Relaxed crystal structures

LiCaMgPTe (P3m1), relaxed in r2SCAN:
{"group": "P3m1", "cell": {"a": 4.327, "c": 7.289}, "sites": [["Ca", "1a", 0, 0, 0], ["Mg", "1b", "1/3", "2/3", 0.6646], ["Te", "1b", "1/3", "2/3", 0.2699], ["Li", "1c", "2/3", "1/3", 0.4131], ["P", "1c", "2/3", "1/3", 0.7691]]}

LiCaMgAsTe (P3m1), relaxed in r2SCAN:
{"group": "P3m1", "cell": {"a": 4.405, "c": 7.346}, "sites": [["Ca", "1a", 0, 0, 0], ["Mg", "1b", "1/3", "2/3", 0.6569], ["Te", "1b", "1/3", "2/3", 0.2652], ["Li", "1c", "2/3", "1/3", 0.4025], ["As", "1c", "2/3", "1/3", 0.7669]]}

LiCaMgSbTe (P3m1), relaxed in r2SCAN:
{"group": "P3m1", "cell": {"a": 4.616, "c": 7.503}, "sites": [["Ca", "1a", 0, 0, 0], ["Mg", "1b", "1/3", "2/3", 0.6346], ["Te", "1b", "1/3", "2/3", 0.2509], ["Li", "1c", "2/3", "1/3", 0.375], ["Sb", "1c", "2/3", "1/3", 0.7574]]}

CaHg2O2 (R-3m), relaxed in r2SCAN:
{"group": "R-3m", "cell": {"a": 3.567, "c": 26.666}, "sites": [["Ca", "3a", 0, 0, 0], ["Hg", "6c", 0, 0, 0.4517], ["O", "6c", 0, 0, 0.3767]]}

NaCaMgSbTe (P3m1), relaxed in r2SCAN:
{"group": "P3m1", "cell": {"a": 4.745, "c": 7.652}, "sites": [["Ca", "1a", 0, 0, 0], ["Mg", "1b", "1/3", "2/3", 0.6426], ["Te", "1b", "1/3", "2/3", 0.238], ["Na", "1c", "2/3", "1/3", 0.3714], ["Sb", "1c", "2/3", "1/3", 0.766]]}

NaCaMgSbSe (P3m1), relaxed in r2SCAN:
{"group": "P3m1", "cell": {"a": 4.638, "c": 7.244}, "sites": [["Ca", "1a", 0, 0, 0], ["Mg", "1b", "1/3", "2/3", 0.6159], ["Se", "1b", "1/3", "2/3", 0.2343], ["Na", "1c", "2/3", "1/3", 0.3369], ["Sb", "1c", "2/3", "1/3", 0.7556]]}

NaLi2Ca3Mg3SbAs2Te3 (P31m), relaxed in r2SCAN:
{"group": "P31m", "cell": {"a": 7.838, "c": 7.451}, "sites": [["Ca", "3c", 0.3396, 0, 0], ["Mg", "3c", 0.6493, 0, 0.6524], ["Te", "3c", 0.6488, 0, 0.2593], ["Na", "1a", 0, 0, 0.376], ["Li", "2b", "1/3", "2/3", 0.3998], ["Sb", "1a", 0, 0, 0.7733], ["As", "2b", "1/3", "2/3", 0.7641]]}

Na2LiCa3Mg3Sb2AsTe3 (P31m), relaxed in r2SCAN:
{"group": "P31m", "cell": {"a": 8.042, "c": 7.538}, "sites": [["Ca", "3c", 0.3227, 0, 0], ["Mg", "3c", 0.6836, 0, 0.6478], ["Te", "3c", 0.6857, 0, 0.2517], ["Li", "1a", 0, 0, 0.3973], ["Na", "2b", "1/3", "2/3", 0.3738], ["As", "1a", 0, 0, 0.76], ["Sb", "2b", "1/3", "2/3", 0.772]]}

Na2LiCa3Mg3Sb2PTe3 (P31m), relaxed in r2SCAN:
{"group": "P31m", "cell": {"a": 8.002, "c": 7.525}, "sites": [["Ca", "3c", 0.3193, 0, 0], ["Mg", "3c", 0.6894, 0, 0.6509], ["Te", "3c", 0.6867, 0, 0.2539], ["Li", "1a", 0, 0, 0.4029], ["Na", "2b", "1/3", "2/3", 0.3762], ["P", "1a", 0, 0, 0.7588], ["Sb", "2b", "1/3", "2/3", 0.7736]]}

Na3Ca3Mg3Sb2PTe3 (P31m), relaxed in r2SCAN:
{"group": "P31m", "cell": {"a": 8.044, "c": 7.65}, "sites": [["Ca", "3c", 0.321, 0, 0], ["Mg", "3c", 0.687, 0, 0.6552], ["Te", "3c", 0.6693, 0, 0.2404], ["Na", "1a", 0, 0, 0.3915], ["Na", "2b", "1/3", "2/3", 0.38], ["P", "1a", 0, 0, 0.7642], ["Sb", "2b", "1/3", "2/3", 0.7696]]}

Na2LiSrCa2Mg3Sb2PTe3 (Cm), relaxed in r2SCANh:
{"group": "Cm", "cell": {"a": 8.022, "b": 13.957, "c": 7.617, "beta": 90.28}, "sites": [["Sr", "2a", 0.325, 0, 0], ["Ca", "4b", 0.8421, 0.1597, -0.0037], ["Mg", "2a", 0.6919, 0, 0.6476], ["Mg", "4b", 0.6558, 0.3444, 0.6462], ["Te", "2a", 0.6912, 0, 0.2523], ["Te", "4b", 0.6534, 0.3406, 0.2569], ["Li", "2a", 0.0025, 0, 0.4008], ["Na", "4b", -0.0002, 0.3354, 0.3745], ["P", "2a", 1.0001, 0, 0.7521], ["Sb", "4b", 0.0043, 0.331, 0.766]]}

NaLi2Ca3Mg3SbAs2Te3 (P3m1), relaxed in r2SCAN:
{"group": "P3m1", "cell": {"a": 4.525, "c": 22.502}, "sites": [["As", "1a", 0, 0, 0], ["Mg", "1b", "1/3", "2/3", 0.0345], ["Mg", "1a", 0, 0, 0.1203], ["Sb", "1b", "1/3", "2/3", 0.1639], ["Li", "1c", "2/3", "1/3", 0.2132], ["Mg", "1b", "1/3", "2/3", 0.2966], ["As", "1c", "2/3", "1/3", 0.3285], ["Ca", "1a", 0, 0, 0.4067], ["Te", "1b", "1/3", "2/3", 0.4886], ["Ca", "1c", "2/3", "1/3", 0.5699], ["Te", "1a", 0, 0, 0.6513], ["Na", "1b", "1/3", "2/3", 0.706], ["Li", "1a", 0, 0, 0.7932], ["Te", "1b", "1/3", "2/3", 0.8406], ["Ca", "1c", "2/3", "1/3", 0.922]]}

NaLi2Ca3Mg3SbAs2Te3 (P4/nmm), relaxed in r2SCAN:
{"group": "P4/nmm", "origin": 1, "cell": {"a": 4.489, "c": 39.299}, "sites": [["Mg", "2a", 0, 0, 0], ["As", "2c", 0, 0.5, 0.0381], ["Li", "4f", 0, 0, 0.0783], ["As", "2c", 0, 0.5, 0.8817], ["Mg", "4f", 0, 0, 0.1568], ["Sb", "2c", 0, 0.5, 0.2021], ["Na", "2c", 0, 0.5, 0.7772], ["Ca", "2c", 0, 0.5, 0.2955], ["Te", "2c", 0, 0.5, 0.702], ["Te", "2c", 0, 0.5, 0.3776], ["Ca", "2c", 0, 0.5, 0.6213], ["Ca", "2c", 0, 0.5, 0.459], ["Te", "2c", 0, 0.5, 0.5404]]}
